Relaxed point defects in Sr2MgUO6 (P21/c)

Each is one defect in a periodic cell, named by the atoms that it adds and removes. Nearby atoms may have rearranged, and its site needn't be the most stable one. Unless it was free, the lattice is the bulk crystal's, which may come from another functional.

One O vacancy (Mg8O47Sr16U8), loosely relaxed in r2SCAN:
79
Lattice="-11.5789 0 0.012 -5.7547 5.8226 8.1892 5.7547 5.8226 -8.1892" pbc="T T T"
Sr -2.663 5.594 -6.128
Sr 2.835 5.646 -6.135
O 0.34 5.91 -6.129
O -7.018 4.225 -4.472
O -7.384 7.078 -4.462
O -1.253 4.166 -4.406
O -1.643 7.068 -4.36
U -5.811 5.832 -4.092
U 0.004 5.817 -4.069
O -4.175 4.619 -3.856
O -4.584 7.448 -3.865
O 1.653 4.575 -3.779
O 1.263 7.458 -3.776
O -6.217 5.729 -2.063
Sr 0.029 8.881 -2.079
O -8.293 2.78 -2.024
O -2.456 2.768 -2.029
Sr -5.762 3.083 -1.991
Sr 0.043 3.105 -2.034
O -0.419 5.728 -2.04
Sr -8.732 5.998 -1.997
Sr -2.927 6.003 -2.035
O -2.477 8.645 -2.036
O -8.298 8.651 -2.019
Sr -5.77 8.92 -2.023
O -4.144 4.522 -0.351
O -4.496 1.632 -0.282
O -9.949 4.532 -0.3
O -10.348 7.494 -0.275
O -4.522 7.491 -0.32
O -4.129 10.387 -0.312
O -10.368 1.61 -0.194
O -9.961 10.441 -0.23
U -8.695 2.884 0.02
U -2.868 2.891 0.011
Mg -5.784 5.821 -0.004
Mg -0.004 5.823 -0.01
U -8.708 8.75 0.02
U -2.877 8.757 0.009
O -7.415 1.265 0.337
O -7.051 4.154 0.29
O -1.278 4.195 0.285
O -7.458 7.095 0.317
O -1.64 7.107 0.327
O -7.042 9.983 0.326
O -1.214 10.035 0.42
O -1.545 1.276 0.47
Sr -5.805 2.734 2.024
O -3.302 3.037 2.036
Sr -8.64 5.628 2.042
Sr -2.862 5.653 2.042
O -5.351 5.921 2.039
Sr -11.624 8.425 2.04
Sr -5.82 8.524 2.028
O -3.317 8.833 2.039
Sr -11.606 2.949 2.053
O -9.089 3.006 2.053
O -11.172 5.841 2.067
O -9.112 8.857 2.053
O -7.017 4.173 3.73
O -12.846 4.203 3.818
O -13.206 7.085 3.786
O -7.428 7.054 3.754
Mg -8.649 2.918 4.09
Mg -2.889 2.928 4.096
U -11.578 5.829 4.124
U -5.79 5.816 4.072
Mg -8.658 8.714 4.094
Mg -2.894 8.721 4.095
O -9.954 4.549 4.407
O -4.163 4.57 4.413
O -10.324 7.474 4.428
O -4.552 7.456 4.431
O -6.279 5.686 6.1
Sr -14.475 5.977 6.13
Sr -8.762 6.007 6.092
O -11.972 5.732 6.157
Mg -5.829 5.828 7.994
Mg -11.534 5.819 8.187

One O vacancy (Mg8O47Sr16U8, charge +1, atomic moments summing to 0.8 μB), loosely relaxed in r2SCAN:
79
Lattice="-11.5789 0 0.012 -5.7547 5.8226 8.1892 5.7547 5.8226 -8.1892" pbc="T T T"
Mg -0.037 5.818 -8.176
Sr -2.875 5.623 -6.129
Sr 2.906 5.644 -6.122
O -5.389 5.924 -6.123
O 0.387 5.925 -6.116
O -7.061 4.218 -4.404
O -1.273 4.155 -4.41
O -1.667 7.044 -4.378
O -7.4 7.199 -4.432
Mg -8.707 2.913 -4.073
Mg -2.919 2.909 -4.079
U -0.034 5.796 -4.09
U -5.805 5.857 -4.091
Mg 2.722 8.647 -4.073
Mg -2.901 8.727 -4.096
O -4.18 4.596 -3.79
O 1.619 4.577 -3.795
O -4.555 7.475 -3.772
O 1.181 7.453 -3.741
O -0.429 5.697 -2.058
O -6.208 5.775 -2.059
Sr -2.936 6.009 -2.065
O -8.242 8.684 -2.076
O -8.265 2.817 -2.033
O -2.494 2.824 -2.008
Sr 0.02 3.082 -2.04
Sr -5.733 3.156 -2.005
Sr -8.736 5.993 -2.032
O -2.509 8.651 -2.028
Sr 0.002 8.905 -2.014
Sr -5.704 8.87 -1.945
O -10.335 1.682 -0.266
O -4.531 1.683 -0.267
O -9.908 4.552 -0.302
O -4.123 4.579 -0.298
O -10.301 7.479 -0.306
O -9.928 10.367 -0.299
O -4.135 10.383 -0.295
O -4.501 7.466 -0.243
U -8.662 2.909 -0.001
U -2.89 2.928 0.018
Mg -11.571 5.819 0.005
Mg -5.8 5.829 0.004
U -8.675 8.738 -0.011
U -2.879 8.75 0.009
Mg -11.573 11.64 0.009
O -7.439 1.26 0.318
O -1.649 1.284 0.332
O -7.02 4.153 0.281
O -1.242 4.157 0.305
O -7.438 7.097 0.291
O -1.612 7.124 0.296
O -7.039 9.97 0.316
O -1.25 10.001 0.315
Sr -11.532 2.675 1.94
Sr -5.82 2.724 2.036
O -9.049 3.011 2.033
Sr -8.626 5.644 2.043
Sr -2.953 5.776 1.951
O -9.081 8.811 2.032
O -3.279 8.807 2.047
O -3.244 3.098 2.083
O -11.178 5.872 2.087
O -5.427 5.928 2.063
Sr -11.59 8.572 2.051
Sr -5.819 8.552 2.057
O -6.994 4.162 3.798
O -13.261 6.972 3.837
O -7.434 7.037 3.837
U -5.773 5.816 4.11
U -11.533 5.867 4.122
O -9.965 4.548 4.381
O -4.076 4.595 4.368
O -4.551 7.467 4.404
O -10.325 7.514 4.459
O -12.027 5.631 6.116
O -6.163 5.712 6.143
Sr -8.682 6.011 6.147
Sr -14.514 6.024 6.16

One O vacancy (Mg8O47Sr16U8, charge +2), loosely relaxed in r2SCAN:
79
Lattice="-11.5789 0 0.012 -5.7547 5.8226 8.1892 5.7547 5.8226 -8.1892" pbc="T T T"
Sr -2.632 5.62 -6.153
Sr 2.798 5.671 -6.155
O 0.294 5.91 -6.123
O -6.993 4.253 -4.458
O -1.265 4.183 -4.384
O -7.357 7.052 -4.439
O -1.642 7.066 -4.327
U -5.809 5.832 -4.094
U 0.006 5.816 -4.065
O -4.604 7.415 -3.866
O -4.215 4.632 -3.848
O 1.651 4.58 -3.798
O 1.27 7.444 -3.791
O -6.212 5.732 -2.083
Sr 0.032 8.88 -2.075
O -8.312 2.802 -2.026
O -2.476 2.774 -2.022
Sr -5.771 3.05 -1.97
Sr 0.044 3.082 -2.04
O -0.386 5.732 -2.04
Sr -8.744 5.979 -1.976
Sr -2.904 5.988 -2.003
O -8.312 8.641 -2.015
O -2.496 8.652 -2.024
Sr -5.776 8.917 -1.996
O -4.472 1.613 -0.266
O -9.966 4.505 -0.271
O -4.161 4.5 -0.34
O -4.508 7.487 -0.302
O -4.128 10.38 -0.298
O -10.336 1.595 -0.192
O -10.336 7.485 -0.25
O -9.967 10.414 -0.242
U -8.691 2.884 0.015
U -2.871 2.892 0.012
Mg -5.787 5.822 -0.009
Mg -0.006 5.824 -0.01
U -8.708 8.749 0.019
U -2.879 8.757 0.015
O -7.395 1.288 0.3
O -7.075 4.164 0.272
O -1.299 4.212 0.267
O -7.459 7.11 0.307
O -1.637 7.121 0.32
O -7.054 9.99 0.304
O -1.228 10.045 0.42
O -1.525 1.3 0.475
Sr -5.802 2.761 2.023
Sr -11.584 3 2.031
O -3.277 3.016 2.036
Sr -8.634 5.627 2.036
Sr -2.876 5.669 2.048
O -5.374 5.912 2.032
Sr -11.62 8.422 2.022
Sr -5.814 8.538 2.03
O -3.294 8.839 2.039
O -9.065 2.973 2.052
O -11.186 5.819 2.072
O -9.108 8.884 2.051
O -7.031 4.18 3.739
O -12.849 4.204 3.835
O -13.191 7.098 3.797
O -7.424 7.062 3.755
Mg -8.638 2.918 4.098
Mg -2.895 2.934 4.102
U -11.579 5.825 4.122
U -5.792 5.817 4.063
Mg -8.654 8.708 4.092
Mg -2.904 8.72 4.093
O -9.972 4.529 4.396
O -4.17 4.564 4.397
O -4.543 7.448 4.412
O -10.321 7.464 4.408
O -6.266 5.695 6.084
Sr -14.484 5.973 6.128
Sr -8.75 5.99 6.082
O -11.954 5.743 6.152
Mg -5.83 5.829 7.982
Mg -11.527 5.82 8.182

One O vacancy (Mg8O47Sr16U8, charge +2), relaxed in HSE06:
79
Lattice="-11.5789 0 0.012 -5.7547 5.8226 8.1892 5.7547 5.8226 -8.1892" pbc="T T T"
Sr 2.777 5.582 -6.325
Sr -2.826 5.635 -6.136
O 0.335 5.895 -6.131
O -5.451 6.03 -6.034
O -7.071 4.368 -4.457
O -1.25 4.201 -4.374
O -1.622 7.056 -4.354
U -5.788 5.849 -4.087
U 0.009 5.826 -4.096
Mg -2.871 8.736 -4.077
O -4.196 4.578 -3.8
O 1.634 4.599 -3.843
O -4.637 7.431 -3.769
O 1.303 7.447 -3.815
O -6.241 5.75 -2.156
O -0.34 5.723 -2.066
O -8.22 8.466 -2.083
O -2.541 2.818 -1.998
O -8.275 2.878 -2.027
Sr -5.724 3.045 -2.007
Sr -0.013 3.066 -2.034
Sr -2.87 5.916 -2.023
O -2.504 8.589 -2.022
Sr 0.009 8.913 -2.037
Sr -5.733 8.959 -1.969
Sr -8.843 5.903 -1.912
O -10.278 1.656 -0.27
O -4.164 4.513 -0.284
O -10.307 7.478 -0.269
O -4.514 7.465 -0.289
O -9.906 10.341 -0.342
O -4.108 10.364 -0.289
O -4.498 1.635 -0.249
O -9.967 4.493 -0.204
U -8.652 2.9 0.009
U -2.9 2.901 0.035
Mg -5.787 5.826 0.034
Mg -0.018 5.828 0.003
U -8.675 8.712 -0.028
U -2.883 8.698 -0.009
O -7.049 9.941 0.244
O -7.427 1.271 0.283
O -1.633 1.3 0.346
O -7.056 4.167 0.268
O -1.311 4.186 0.253
O -7.469 7.083 0.325
O -1.647 7.083 0.319
O -1.259 9.957 0.298
Sr -11.48 2.95 1.897
Sr -5.823 2.745 2.047
O -9.001 2.977 2.045
Sr -2.881 5.681 2.04
Sr -11.593 8.512 2.037
O -3.285 8.815 2.011
O -9.081 8.859 2
O -3.253 2.97 2.087
Sr -8.635 5.649 2.088
O -11.191 5.835 2.092
O -5.385 5.929 2.098
Sr -5.835 8.563 2.053
O -12.757 4.047 3.818
O -6.983 4.192 3.817
O -13.196 7.049 3.813
O -7.431 7.07 3.813
U -11.582 5.782 4.106
U -5.794 5.855 4.116
Mg -8.676 8.73 4.086
Mg -2.911 8.736 4.085
Mg -2.999 3.099 4.165
O -9.942 4.566 4.396
O -10.358 7.439 4.379
O -4.569 7.491 4.418
O -4.139 4.661 4.456
O -11.962 5.726 6.115
O -6.204 5.763 6.128
Sr -8.714 6.016 6.112
Sr -14.5 6.069 6.159
Mg -11.558 5.815 8.182
Mg -5.761 5.827 8.165

One O vacancy (Mg8O47Sr16U8, charge +1, atomic moments summing to 1 μB), loosely relaxed in HSE06:
79
Lattice="-11.5789 0 0.012 -5.7547 5.8226 8.1892 5.7547 5.8226 -8.1892" pbc="T T T"
Sr 2.837 5.554 -6.278
Sr -2.882 5.638 -6.12
O 0.38 5.895 -6.123
O -5.467 6.028 -6.113
O -7.13 4.304 -4.459
O -1.241 4.195 -4.393
O -1.604 7.058 -4.378
Mg -2.928 2.919 -4.097
Mg 2.872 2.923 -4.104
U -5.776 5.831 -4.086
U 0.012 5.816 -4.095
Mg -2.899 8.723 -4.078
O -4.162 4.567 -3.796
O 1.61 4.579 -3.803
O 1.315 7.434 -3.798
O -4.608 7.502 -3.79
O -0.374 5.724 -2.068
O -6.239 5.763 -2.077
O -8.22 8.481 -2.076
O -2.519 2.81 -1.997
O -8.259 2.853 -2.016
Sr -5.722 3.101 -2.025
Sr -0.001 3.082 -2.038
Sr -2.902 5.931 -2.048
O -2.488 8.586 -2.02
Sr -5.731 8.919 -2.001
Sr 0.014 8.907 -2.035
Sr -8.78 5.901 -1.932
O -9.905 10.343 -0.357
O -10.282 1.672 -0.293
O -4.519 1.659 -0.265
O -4.13 4.522 -0.265
O -10.307 7.479 -0.283
O -4.513 7.47 -0.29
O -4.103 10.366 -0.293
O -9.943 4.51 -0.232
Mg 0.001 0.001 -0.002
U -8.65 2.899 0.008
U -2.895 2.894 0.032
Mg -5.796 5.825 0.007
Mg -0.012 5.82 0.005
U -8.68 8.714 -0.023
U -2.886 8.696 -0.008
Mg -5.795 11.63 -0.001
O -7.437 1.257 0.308
O -1.67 1.269 0.313
O -7.043 4.147 0.289
O -1.277 4.146 0.279
O -7.474 7.09 0.349
O -1.657 7.07 0.322
O -7.054 9.941 0.264
O -1.26 9.94 0.294
Sr -5.814 2.727 2.043
Sr -11.473 2.857 1.951
O -9.007 2.991 2.035
Sr -2.872 5.658 2.035
Sr -5.833 8.559 2.047
O -3.301 8.807 2.007
O -9.097 8.862 2
O -3.244 2.944 2.094
Sr -8.644 5.642 2.089
O -11.184 5.858 2.094
O -5.379 5.926 2.094
Sr -11.604 8.539 2.069
O -12.759 4.05 3.81
O -6.982 4.185 3.809
O -13.211 7.023 3.816
O -7.433 7.069 3.807
U -11.577 5.785 4.109
U -5.793 5.85 4.112
Mg -2.99 3.085 4.163
O -9.922 4.597 4.389
O -4.136 4.645 4.449
O -10.37 7.451 4.398
O -4.563 7.483 4.419
O -11.967 5.705 6.119
O -6.199 5.747 6.125
Sr -8.714 6.024 6.125
Sr -14.492 6.063 6.157
